Relaxed structures from a DFT study of the Σ73 (1 1 12)[1-10] symmetric tilt grain boundary in bcc Mo

They can include metastable forms and reference structures, such as a clean host or a free molecule. Learned potentials proposed many of the starting structures, and made any amorphous part.

One form of the boundary (Mo192), relaxed in r2SCAN:
192
Lattice="8.9117 0 0 -2.2279 13.4601 0 0 0 25.3288" pbc="T T T"
Mo -1.106 13.375 0.237
Mo 3.334 13.375 0.216
Mo 3.342 2.134 0.69
Mo 7.797 2.134 0.651
Mo 1.117 4.324 0.922
Mo 5.566 4.32 0.911
Mo 3.338 6.533 1.029
Mo 7.802 6.538 1.027
Mo 1.116 8.775 1.14
Mo 5.568 8.757 1.118
Mo -1.109 10.98 1.329
Mo 3.339 10.984 1.318
Mo 5.565 13.218 1.709
Mo 1.117 13.221 1.804
Mo 1.12 1.981 2.271
Mo 5.564 1.979 2.263
Mo 7.797 4.161 2.507
Mo 3.343 4.109 2.55
Mo 1.121 6.348 2.614
Mo 5.563 6.345 2.607
Mo -1.114 8.566 2.677
Mo 3.342 8.568 2.674
Mo 5.569 10.795 2.808
Mo 1.116 10.844 2.875
Mo -1.087 13.068 3.288
Mo 3.315 13.067 3.281
Mo 7.797 1.864 3.806
Mo 3.342 1.648 4.104
Mo 1.129 3.989 4.146
Mo 5.555 3.988 4.145
Mo 3.341 6.207 4.196
Mo 7.798 6.213 4.193
Mo 1.115 8.418 4.227
Mo 5.568 8.407 4.218
Mo -1.129 10.631 4.315
Mo 3.356 10.631 4.311
Mo 5.568 12.867 4.582
Mo 0.975 1.684 5.782
Mo 5.712 1.684 5.782
Mo 3.341 3.857 5.782
Mo 7.799 3.921 5.782
Mo 5.563 6.144 5.782
Mo 1.122 6.151 5.782
Mo -1.117 8.361 5.782
Mo 3.346 8.36 5.782
Mo 1.117 10.548 5.782
Mo 5.567 10.51 5.782
Mo -0.178 12.893 5.782
Mo 2.415 12.892 5.782
Mo 5.568 12.867 6.982
Mo -1.129 10.631 7.249
Mo 1.115 8.418 7.337
Mo 5.568 8.407 7.345
Mo 3.356 10.631 7.252
Mo 1.129 3.989 7.418
Mo 5.555 3.988 7.418
Mo 3.341 6.207 7.368
Mo 7.798 6.213 7.37
Mo 3.342 1.648 7.46
Mo 7.797 1.864 7.757
Mo -1.087 13.068 8.276
Mo 3.315 13.067 8.282
Mo 1.116 10.844 8.689
Mo 5.569 10.795 8.755
Mo 1.121 6.348 8.949
Mo -1.114 8.566 8.886
Mo 3.342 8.568 8.889
Mo 3.343 4.109 9.013
Mo 5.563 6.345 8.956
Mo 7.797 4.161 9.057
Mo 1.12 1.981 9.293
Mo 5.564 1.979 9.3
Mo 1.117 13.221 9.76
Mo 5.565 13.218 9.855
Mo -1.109 10.98 10.235
Mo 3.339 10.984 10.246
Mo 1.116 8.775 10.424
Mo 5.568 8.757 10.446
Mo 3.338 6.533 10.534
Mo 7.802 6.538 10.537
Mo 1.117 4.324 10.641
Mo 5.566 4.32 10.653
Mo 3.342 2.134 10.874
Mo 7.797 2.134 10.913
Mo -1.106 13.375 11.326
Mo 3.334 13.375 11.348
Mo 1.116 11.153 11.767
Mo 5.568 11.155 11.785
Mo -1.111 8.945 11.992
Mo 3.339 8.952 12.006
Mo 1.118 6.729 12.108
Mo 5.566 6.731 12.12
Mo 3.345 4.508 12.222
Mo 7.795 4.515 12.236
Mo 1.116 2.305 12.443
Mo 5.567 2.307 12.461
Mo 3.349 0.085 12.88
Mo 7.789 0.085 12.901
Mo -1.113 11.326 13.315
Mo 3.342 11.327 13.354
Mo 1.117 9.14 13.575
Mo 5.567 9.137 13.587
Mo -1.118 6.922 13.691
Mo 3.346 6.927 13.694
Mo 1.116 4.703 13.782
Mo 5.568 4.686 13.804
Mo 3.345 2.476 13.982
Mo 7.793 2.48 13.993
Mo 1.118 0.242 14.373
Mo 5.567 0.239 14.468
Mo 1.12 11.481 14.927
Mo 5.564 11.479 14.935
Mo -1.113 9.299 15.171
Mo 3.34 9.351 15.214
Mo 3.341 4.892 15.338
Mo 7.798 4.894 15.342
Mo 1.121 7.115 15.272
Mo 5.563 7.112 15.278
Mo 5.568 2.616 15.539
Mo 1.115 2.665 15.472
Mo 3.369 0.393 15.945
Mo 7.771 0.393 15.952
Mo -1.113 11.596 16.471
Mo 1.129 9.472 16.81
Mo 5.555 9.471 16.81
Mo 3.341 11.812 16.768
Mo 5.569 5.042 16.891
Mo 1.115 5.053 16.883
Mo -1.114 7.247 16.858
Mo 3.342 7.253 16.86
Mo 3.327 2.829 16.976
Mo 7.813 2.829 16.979
Mo 1.116 0.593 17.246
Mo 4.269 0.568 18.446
Mo 6.862 0.567 18.446
Mo 5.567 2.912 18.446
Mo 1.117 2.951 18.446
Mo 3.338 5.1 18.446
Mo 7.801 5.099 18.446
Mo 1.121 7.316 18.446
Mo 5.562 7.31 18.446
Mo -1.116 9.539 18.446
Mo 3.342 9.603 18.446
Mo 0.972 11.777 18.446
Mo 5.709 11.776 18.446
Mo 1.116 0.593 19.646
Mo 3.327 2.829 19.917
Mo 7.813 2.829 19.913
Mo 5.569 5.042 20.001
Mo 1.115 5.053 20.009
Mo -1.114 7.247 20.035
Mo 3.342 7.253 20.032
Mo 1.129 9.472 20.083
Mo 5.555 9.471 20.082
Mo 3.341 11.812 20.124
Mo -1.113 11.596 20.422
Mo 3.369 0.393 20.947
Mo 7.771 0.393 20.94
Mo 5.568 2.616 21.353
Mo 1.115 2.665 21.42
Mo 3.341 4.892 21.554
Mo 7.798 4.894 21.551
Mo 1.121 7.115 21.621
Mo 5.563 7.112 21.614
Mo -1.113 9.299 21.721
Mo 3.34 9.351 21.678
Mo 1.12 11.481 21.965
Mo 5.564 11.479 21.957
Mo 5.567 0.239 22.424
Mo 1.118 0.242 22.519
Mo 3.345 2.476 22.91
Mo 7.793 2.48 22.899
Mo 1.116 4.703 23.11
Mo 5.568 4.686 23.088
Mo -1.118 6.922 23.201
Mo 3.346 6.927 23.199
Mo 1.117 9.14 23.317
Mo 5.567 9.137 23.306
Mo 3.342 11.327 23.538
Mo -1.113 11.326 23.577
Mo 3.349 0.085 24.012
Mo 7.789 0.085 23.991
Mo 1.116 2.305 24.45
Mo 5.567 2.307 24.431
Mo 3.345 4.508 24.67
Mo 7.795 4.515 24.657
Mo 1.118 6.729 24.785
Mo 5.566 6.731 24.772
Mo -1.111 8.945 24.9
Mo 3.339 8.952 24.887
Mo 1.116 11.153 25.125
Mo 5.568 11.155 25.107

One form of the boundary (Mo96), relaxed in r2SCAN:
96
Lattice="4.4559 0 0 -2.2279 13.4601 0 0 0 25.3919" pbc="T T T"
Mo 2.228 1.114 0.274
Mo 0 3.323 0.573
Mo 2.228 5.524 0.754
Mo 0 7.739 0.83
Mo 2.228 9.957 0.978
Mo 0 12.179 1.287
Mo 0 0.958 1.811
Mo 2.228 3.144 2.183
Mo 0 5.328 2.342
Mo 2.228 7.548 2.403
Mo 0 9.774 2.524
Mo 2.228 12.03 2.773
Mo 2.228 0.798 3.409
Mo 0 2.959 3.807
Mo 2.228 5.148 3.949
Mo 0 7.376 3.979
Mo 2.228 9.586 4.045
Mo 0 11.853 4.26
Mo 0 0.667 4.993
Mo 0 5.039 5.543
Mo 2.228 2.783 5.554
Mo 2.228 7.266 5.558
Mo 0 9.451 5.578
Mo 2.228 11.654 5.652
Mo 0 11.654 7.044
Mo 0 2.783 7.142
Mo 0 7.266 7.138
Mo 2.228 9.451 7.118
Mo 2.228 5.039 7.154
Mo 2.228 0.667 7.703
Mo 2.228 11.853 8.437
Mo 0 5.148 8.747
Mo 2.228 7.376 8.717
Mo 0 9.586 8.652
Mo 2.228 2.959 8.89
Mo 0 0.798 9.288
Mo 0 12.03 9.923
Mo 2.228 9.774 10.172
Mo 0 7.548 10.293
Mo 2.228 5.328 10.355
Mo 0 3.144 10.513
Mo 2.228 0.958 10.885
Mo 2.228 12.179 11.409
Mo 0 9.957 11.719
Mo 0 5.524 11.943
Mo 2.228 7.739 11.866
Mo 2.228 3.323 12.123
Mo 0 1.114 12.423
Mo 0 12.346 12.969
Mo 2.228 10.137 13.269
Mo 0 7.936 13.449
Mo 2.228 5.721 13.526
Mo 0 3.503 13.674
Mo 2.228 1.281 13.983
Mo 2.228 12.502 14.507
Mo 0 10.316 14.879
Mo 2.228 8.132 15.038
Mo 0 5.912 15.099
Mo 2.228 3.686 15.22
Mo 0 1.431 15.469
Mo 0 12.662 16.105
Mo 2.228 10.501 16.503
Mo 0 8.312 16.645
Mo 0 3.874 16.741
Mo 2.228 6.084 16.675
Mo 2.228 1.607 16.956
Mo 2.228 12.793 17.689
Mo 2.228 8.421 18.239
Mo 0 10.677 18.25
Mo 0 1.806 18.348
Mo 2.228 4.009 18.274
Mo 0 6.194 18.254
Mo 2.228 1.806 19.74
Mo 0 4.009 19.814
Mo 2.228 6.194 19.834
Mo 0 8.421 19.85
Mo 2.228 10.677 19.838
Mo 0 12.793 20.399
Mo 0 1.607 21.132
Mo 2.228 3.874 21.347
Mo 0 6.084 21.413
Mo 2.228 8.312 21.443
Mo 0 10.501 21.586
Mo 2.228 12.662 21.983
Mo 2.228 1.431 22.619
Mo 0 3.686 22.868
Mo 2.228 5.912 22.989
Mo 0 8.132 23.051
Mo 2.228 10.316 23.209
Mo 0 12.502 23.581
Mo 0 1.281 24.105
Mo 2.228 3.503 24.415
Mo 0 5.721 24.562
Mo 2.228 7.936 24.639
Mo 0 10.137 24.819
Mo 2.228 12.346 25.119

One form of the boundary (Mo194), relaxed in r2SCAN:
194
Lattice="8.9117 0 0 2.2279 13.4601 0 0 0 25.5768" pbc="T T T"
Mo 5.578 7.795 0.179
Mo 10.018 7.796 0.179
Mo 3.342 10.006 0.508
Mo 7.798 10.001 0.54
Mo 5.572 12.196 0.71
Mo 10.024 12.196 0.711
Mo 1.112 0.944 0.797
Mo 5.572 0.943 0.8
Mo 3.342 3.155 0.936
Mo 7.797 3.168 0.951
Mo 1.113 5.383 1.214
Mo 5.57 5.384 1.215
Mo 3.341 7.639 1.706
Mo 7.798 7.634 1.751
Mo 5.57 9.843 2.131
Mo 10.025 9.845 2.133
Mo 3.342 12.014 2.31
Mo 7.797 11.986 2.332
Mo 3.346 0.749 2.381
Mo 7.794 0.75 2.382
Mo 1.117 2.96 2.485
Mo 5.567 2.962 2.485
Mo 3.342 5.225 2.695
Mo 7.798 5.26 2.749
Mo 5.476 7.479 3.24
Mo 10.12 7.479 3.241
Mo 3.342 9.674 3.764
Mo 7.798 9.544 3.869
Mo 5.577 11.857 3.928
Mo 10.019 11.858 3.928
Mo 1.116 0.606 3.968
Mo 5.568 0.6 3.971
Mo 3.343 2.796 4.023
Mo 7.797 2.791 4.012
Mo 1.16 5.019 4.163
Mo 5.524 5.019 4.163
Mo 3.342 7.377 4.961
Mo 3.344 0.526 5.56
Mo 7.795 0.533 5.559
Mo 1.12 2.714 5.567
Mo 5.564 2.713 5.568
Mo 3.343 4.885 5.624
Mo 7.798 4.866 5.571
Mo 6.552 7.263 5.579
Mo 9.043 7.262 5.581
Mo 5.511 9.588 5.572
Mo 10.084 9.586 5.574
Mo 7.799 11.74 5.555
Mo 3.341 11.781 5.555
Mo 1.125 4.972 7.019
Mo 5.559 4.973 7.018
Mo 5.57 0.56 7.146
Mo 3.344 2.743 7.122
Mo 7.796 2.759 7.112
Mo 1.113 0.568 7.151
Mo 7.798 9.523 7.23
Mo 5.569 11.817 7.187
Mo 10.027 11.818 7.186
Mo 3.342 9.577 7.256
Mo 5.458 7.437 7.875
Mo 10.139 7.437 7.874
Mo 7.798 5.203 8.399
Mo 3.342 5.171 8.465
Mo 3.346 0.695 8.74
Mo 7.794 0.696 8.738
Mo 1.112 2.901 8.653
Mo 5.572 2.903 8.654
Mo 3.343 11.95 8.789
Mo 7.796 11.93 8.783
Mo 5.559 9.782 8.977
Mo 10.036 9.784 8.975
Mo 3.342 7.58 9.428
Mo 7.798 7.584 9.359
Mo 1.111 5.333 9.936
Mo 5.573 5.332 9.935
Mo 3.342 3.097 10.196
Mo 7.798 3.103 10.177
Mo 1.115 0.88 10.323
Mo 5.569 0.88 10.322
Mo 5.573 12.127 10.405
Mo 10.023 12.131 10.401
Mo 3.341 9.949 10.596
Mo 7.799 9.936 10.573
Mo 5.572 7.742 10.951
Mo 10.024 7.741 10.951
Mo 7.797 5.502 11.416
Mo 3.342 5.494 11.454
Mo 1.114 3.276 11.741
Mo 5.57 3.275 11.742
Mo 3.343 1.07 11.912
Mo 7.797 1.068 11.903
Mo 3.342 12.323 12
Mo 7.797 12.321 11.994
Mo 5.571 10.121 12.177
Mo 10.024 10.121 12.177
Mo 3.342 7.903 12.499
Mo 7.798 7.904 12.466
Mo 1.122 5.665 12.967
Mo 5.562 5.665 12.967
Mo 3.342 3.459 13.328
Mo 7.798 3.455 13.297
Mo 1.116 1.264 13.5
Mo 5.568 1.264 13.498
Mo 5.568 12.517 13.589
Mo 10.028 12.516 13.585
Mo 3.342 10.292 13.74
Mo 7.798 10.305 13.725
Mo 5.57 8.076 14.003
Mo 10.026 8.077 14.003
Mo 3.341 5.826 14.539
Mo 7.798 5.822 14.494
Mo 1.114 3.615 14.921
Mo 5.57 3.617 14.919
Mo 7.797 1.446 15.099
Mo 3.343 1.475 15.121
Mo 3.346 12.71 15.17
Mo 7.794 12.711 15.169
Mo 5.572 10.498 15.274
Mo 10.023 10.5 15.273
Mo 3.341 8.2 15.537
Mo 7.798 8.235 15.483
Mo 1.02 5.981 16.029
Mo 5.664 5.982 16.029
Mo 7.798 3.786 16.553
Mo 1.121 1.602 16.716
Mo 5.563 1.603 16.716
Mo 3.341 3.916 16.657
Mo 3.343 10.669 16.8
Mo 7.797 10.664 16.811
Mo 5.572 12.861 16.76
Mo 10.024 12.855 16.757
Mo 5.616 8.441 16.951
Mo 9.979 8.441 16.951
Mo 7.798 6.084 17.75
Mo 3.341 1.72 18.344
Mo 7.799 1.679 18.344
Mo 3.344 12.927 18.347
Mo 7.795 12.934 18.348
Mo 1.056 3.874 18.363
Mo 5.628 3.872 18.36
Mo 2.097 6.198 18.369
Mo 4.588 6.197 18.367
Mo 3.342 8.594 18.36
Mo 7.797 8.575 18.413
Mo 5.575 10.748 18.357
Mo 10.02 10.746 18.356
Mo 5.581 8.487 19.806
Mo 10.014 8.488 19.807
Mo 3.344 10.701 19.901
Mo 7.796 10.717 19.91
Mo 5.569 12.901 19.934
Mo 10.026 12.892 19.939
Mo 1.113 1.642 19.975
Mo 5.571 1.643 19.976
Mo 3.342 3.938 20.018
Mo 7.798 3.883 20.044
Mo 1.001 6.023 20.662
Mo 5.682 6.023 20.663
Mo 3.342 8.257 21.188
Mo 7.798 8.289 21.253
Mo 5.568 10.557 21.443
Mo 10.027 10.56 21.442
Mo 3.346 12.764 21.526
Mo 7.794 12.765 21.529
Mo 3.344 1.53 21.571
Mo 7.796 1.51 21.578
Mo 1.103 3.676 21.764
Mo 5.581 3.678 21.766
Mo 3.342 5.876 22.147
Mo 7.798 5.88 22.216
Mo 5.567 8.128 22.723
Mo 10.029 8.127 22.724
Mo 3.342 10.357 22.965
Mo 7.798 10.364 22.985
Mo 5.571 12.58 23.111
Mo 10.025 12.58 23.111
Mo 1.117 1.329 23.19
Mo 5.567 1.333 23.194
Mo 3.341 3.524 23.361
Mo 7.798 3.511 23.384
Mo 1.116 5.719 23.739
Mo 5.568 5.718 23.74
Mo 3.342 7.958 24.204
Mo 7.797 7.966 24.242
Mo 5.57 10.185 24.53
Mo 10.026 10.185 24.53
Mo 3.343 12.392 24.692
Mo 7.797 12.39 24.7
Mo 3.343 1.139 24.783
Mo 7.797 1.137 24.788
Mo 1.115 3.339 24.965
Mo 5.569 3.339 24.965
Mo 3.342 5.557 25.255
Mo 7.798 5.558 25.287

One form of the boundary (Mo98), relaxed in r2SCAN:
98
Lattice="4.4559 0 0 -2.2279 13.4601 0 0 0 25.904" pbc="T T T"
Mo 2.228 8.979 0.31
Mo 0 11.183 0.536
Mo 2.228 13.364 0.692
Mo 2.228 2.091 0.806
Mo 0 4.304 1.019
Mo 2.228 6.56 1.372
Mo 0 8.817 1.852
Mo 2.228 10.994 2.167
Mo 0 13.167 2.302
Mo 0 1.905 2.397
Mo 2.228 4.127 2.537
Mo 0 6.407 2.835
Mo 2.228 8.65 3.449
Mo 0 10.802 3.806
Mo 2.228 12.984 3.929
Mo 2.228 1.736 3.976
Mo 0 3.94 4.064
Mo 2.228 6.23 4.29
Mo 0 8.515 5.029
Mo 0 12.874 5.541
Mo 0 1.625 5.567
Mo 2.228 3.804 5.582
Mo 2.228 10.631 5.564
Mo 0 6.013 5.672
Mo 2.228 6.013 7.043
Mo 2.228 1.625 7.148
Mo 0 3.804 7.132
Mo 0 10.631 7.151
Mo 2.228 12.874 7.174
Mo 2.228 8.515 7.686
Mo 0 6.23 8.424
Mo 0 1.736 8.738
Mo 2.228 3.94 8.65
Mo 0 12.984 8.785
Mo 2.228 10.802 8.909
Mo 0 8.65 9.265
Mo 2.228 6.407 9.88
Mo 0 4.127 10.177
Mo 2.228 1.905 10.318
Mo 2.228 13.167 10.413
Mo 0 10.994 10.547
Mo 2.228 8.817 10.863
Mo 0 6.56 11.343
Mo 2.228 4.304 11.696
Mo 0 2.091 11.908
Mo 0 13.364 12.022
Mo 2.228 11.183 12.178
Mo 0 8.979 12.405
Mo 2.228 6.73 12.833
Mo 0 4.481 13.262
Mo 2.228 2.277 13.488
Mo 0 0.096 13.644
Mo 0 11.369 13.758
Mo 2.228 9.156 13.971
Mo 0 6.9 14.324
Mo 2.228 4.643 14.804
Mo 0 2.466 15.119
Mo 2.228 0.293 15.254
Mo 2.228 11.555 15.349
Mo 0 9.333 15.489
Mo 2.228 7.054 15.787
Mo 0 4.81 16.401
Mo 2.228 2.658 16.758
Mo 0 0.476 16.882
Mo 0 11.724 16.928
Mo 2.228 9.52 17.016
Mo 0 7.23 17.242
Mo 2.228 4.945 17.981
Mo 2.228 0.586 18.493
Mo 0 2.829 18.516
Mo 0 9.656 18.534
Mo 2.228 11.835 18.519
Mo 2.228 7.447 18.624
Mo 0 7.447 19.995
Mo 0 0.586 20.126
Mo 2.228 2.829 20.103
Mo 2.228 9.656 20.084
Mo 0 11.835 20.1
Mo 0 4.945 20.638
Mo 2.228 7.23 21.376
Mo 0 9.52 21.602
Mo 2.228 0.476 21.737
Mo 2.228 11.724 21.69
Mo 0 2.658 21.861
Mo 2.228 4.81 22.217
Mo 0 7.054 22.832
Mo 2.228 9.333 23.129
Mo 0 11.555 23.27
Mo 0 0.293 23.365
Mo 2.228 2.466 23.499
Mo 0 4.643 23.815
Mo 2.228 6.9 24.295
Mo 0 9.156 24.648
Mo 2.228 11.369 24.86
Mo 2.228 0.096 24.974
Mo 0 2.277 25.13
Mo 2.228 4.481 25.357
Mo 0 6.73 25.785

One form of the boundary (Mo96), relaxed in r2SCAN:
96
Lattice="4.4559 0 0 -2.2279 13.4601 0 0 0 25.395" pbc="T T T"
Mo 0 9.041 0.323
Mo 2.228 11.252 0.542
Mo 2.228 0 0.657
Mo 0 2.208 0.771
Mo 2.228 4.419 0.99
Mo 0 6.646 1.456
Mo 2.228 8.869 1.885
Mo 0 11.057 2.138
Mo 2.228 13.264 2.241
Mo 2.228 2.029 2.334
Mo 0 4.248 2.533
Mo 2.228 6.487 2.922
Mo 0 8.711 3.474
Mo 2.228 10.872 3.747
Mo 0 13.078 3.824
Mo 0 1.845 3.896
Mo 2.228 4.057 4.03
Mo 0 6.339 4.518
Mo 2.228 8.552 5.139
Mo 2.228 1.68 5.44
Mo 0 10.702 5.395
Mo 2.228 12.938 5.415
Mo 0 3.918 5.543
Mo 2.228 6.096 5.795
Mo 0 1.623 7.006
Mo 2.228 3.762 7.006
Mo 0 8.339 7.006
Mo 2.228 10.637 7.006
Mo 0 12.874 7.006
Mo 2.228 6.096 8.216
Mo 0 3.918 8.468
Mo 2.228 1.68 8.572
Mo 0 10.702 8.617
Mo 2.228 12.938 8.596
Mo 2.228 8.552 8.872
Mo 0 6.339 9.494
Mo 2.228 4.057 9.982
Mo 0 1.845 10.116
Mo 0 13.078 10.187
Mo 2.228 10.872 10.265
Mo 0 8.711 10.537
Mo 2.228 6.487 11.089
Mo 0 4.248 11.479
Mo 2.228 2.029 11.677
Mo 2.228 13.264 11.771
Mo 0 11.057 11.873
Mo 2.228 8.869 12.126
Mo 0 6.646 12.556
Mo 2.228 4.419 13.021
Mo 0 2.208 13.24
Mo 2.228 0 13.354
Mo 2.228 11.252 13.469
Mo 0 9.041 13.688
Mo 2.228 6.814 14.153
Mo 0 4.591 14.583
Mo 2.228 2.403 14.836
Mo 0 0.196 14.938
Mo 0 11.431 15.032
Mo 2.228 9.212 15.23
Mo 0 6.974 15.62
Mo 2.228 4.749 16.171
Mo 0 2.588 16.444
Mo 2.228 0.383 16.522
Mo 2.228 11.615 16.593
Mo 0 9.403 16.727
Mo 2.228 7.121 17.215
Mo 0 4.908 17.837
Mo 0 0.522 18.113
Mo 2.228 2.758 18.092
Mo 0 11.781 18.137
Mo 2.228 9.542 18.241
Mo 0 7.365 18.493
Mo 2.228 0.586 19.703
Mo 0 2.823 19.703
Mo 2.228 5.121 19.703
Mo 0 9.698 19.703
Mo 2.228 11.837 19.703
Mo 0 7.365 20.914
Mo 2.228 9.542 21.165
Mo 0 0.522 21.294
Mo 2.228 2.758 21.314
Mo 0 11.781 21.269
Mo 0 4.908 21.569
Mo 2.228 7.121 22.191
Mo 0 9.403 22.679
Mo 2.228 11.615 22.813
Mo 2.228 0.383 22.884
Mo 0 2.588 22.962
Mo 2.228 4.749 23.235
Mo 0 6.974 23.786
Mo 2.228 9.212 24.176
Mo 0 11.431 24.375
Mo 0 0.196 24.468
Mo 2.228 2.403 24.571
Mo 0 4.591 24.823
Mo 2.228 6.814 25.253

One form of the boundary (Mo96), relaxed in r2SCAN:
96
Lattice="4.4559 0 0 -2.2279 13.4601 0 0 0 25.2282" pbc="T T T"
Mo 1.826 12.264 0.075
Mo 1.822 1.018 0.418
Mo -0.354 3.215 0.774
Mo 1.91 5.418 0.959
Mo -0.319 7.642 1.108
Mo 1.863 9.872 1.287
Mo -0.437 12.087 1.627
Mo 4.008 0.842 1.97
Mo 1.9 3.044 2.363
Mo -0.264 5.232 2.547
Mo 1.964 7.446 2.654
Mo -0.337 9.699 2.822
Mo 1.687 11.913 3.173
Mo 1.622 0.687 3.511
Mo -0.257 2.896 4.019
Mo 2.069 5.088 4.153
Mo -0.163 7.281 4.205
Mo 2.021 9.511 4.311
Mo -0.795 11.81 4.794
Mo 3.542 0.39 5.006
Mo 2.231 2.833 5.777
Mo 0.002 5.003 5.775
Mo 2.229 7.216 5.775
Mo 0.002 9.373 5.774
Mo 0.908 0.397 6.541
Mo 0.786 11.811 6.759
Mo 2.438 9.516 7.236
Mo 0.165 7.284 7.344
Mo 2.39 5.091 7.398
Mo 0.259 2.9 7.533
Mo 2.83 0.691 8.037
Mo -1.69 11.917 8.375
Mo 0.338 9.703 8.727
Mo 2.493 7.451 8.895
Mo 0.266 5.237 9.003
Mo 2.557 3.048 9.187
Mo 0.446 0.846 9.579
Mo 0.436 12.091 9.922
Mo 2.592 9.877 10.262
Mo 0.32 7.648 10.441
Mo 2.547 5.423 10.59
Mo 0.355 3.22 10.775
Mo 2.634 1.023 11.131
Mo -1.826 12.269 11.474
Mo 0.362 10.058 11.809
Mo 2.56 7.845 11.998
Mo 0.332 5.62 12.166
Mo 2.591 3.407 12.354
Mo 0.402 1.196 12.689
Mo 0.406 12.442 13.033
Mo 2.582 10.245 13.388
Mo 0.318 8.042 13.573
Mo 2.547 5.818 13.722
Mo 0.365 3.588 13.901
Mo 2.665 1.373 14.241
Mo -1.78 12.618 14.584
Mo 0.328 10.417 14.977
Mo 2.492 8.228 15.161
Mo 0.264 6.014 15.268
Mo 2.565 3.761 15.436
Mo 0.541 1.547 15.788
Mo 0.606 12.773 16.125
Mo 2.485 10.564 16.633
Mo 2.391 6.179 16.819
Mo 0.159 8.372 16.767
Mo 0.207 3.949 16.925
Mo 3.023 1.651 17.408
Mo -1.314 13.07 17.62
Mo 2.226 4.087 18.388
Mo -0.001 6.244 18.389
Mo 2.226 8.458 18.389
Mo -0.003 10.627 18.391
Mo 1.32 13.063 19.155
Mo 1.442 1.649 19.373
Mo -0.21 3.944 19.85
Mo 2.063 6.176 19.958
Mo -0.162 8.369 20.012
Mo 1.968 10.561 20.147
Mo -0.602 12.769 20.651
Mo 3.918 1.543 20.989
Mo 1.89 3.757 21.341
Mo -0.265 6.009 21.509
Mo 1.962 8.223 21.617
Mo -0.329 10.413 21.801
Mo 1.782 12.614 22.193
Mo 1.792 1.369 22.536
Mo -0.364 3.583 22.876
Mo 1.908 5.812 23.055
Mo -0.319 8.037 23.204
Mo 1.873 10.24 23.389
Mo -0.406 12.437 23.745
Mo 4.054 1.191 24.088
Mo 1.866 3.402 24.423
Mo -0.332 5.615 24.612
Mo 1.896 7.84 24.78
Mo -0.363 10.053 24.969
